Relaxed crystal structures

NiP2 (R-3), relaxed in r2SCAN:
{"group": "R-3", "cell": {"a": 8.014, "c": 7.795}, "sites": [["Ni", "9e", 0.5, 0, 0], ["P", "18f", 0.2087, 0.9379, 0.0673]]}

NiP2 (P21/c), relaxed in r2SCAN:
{"group": "P2_1/c", "cell": {"a": 6.023, "b": 4.423, "c": 7.143, "beta": 117.96}, "sites": [["Ni", "4e", 0.1117, 0.4763, 0.3834], ["P", "4e", 0.2379, 0.7836, 0.672], ["P", "4e", 0.3999, 0.1448, 0.5605]]}

NiP2 (I4/mmm), relaxed in r2SCAN:
{"group": "I4/mmm", "cell": {"a": 7.005, "c": 9.077}, "sites": [["Ni", "8f", 0.25, 0.25, 0.25], ["P", "16n", 0, 0.3371, 0.123]]}
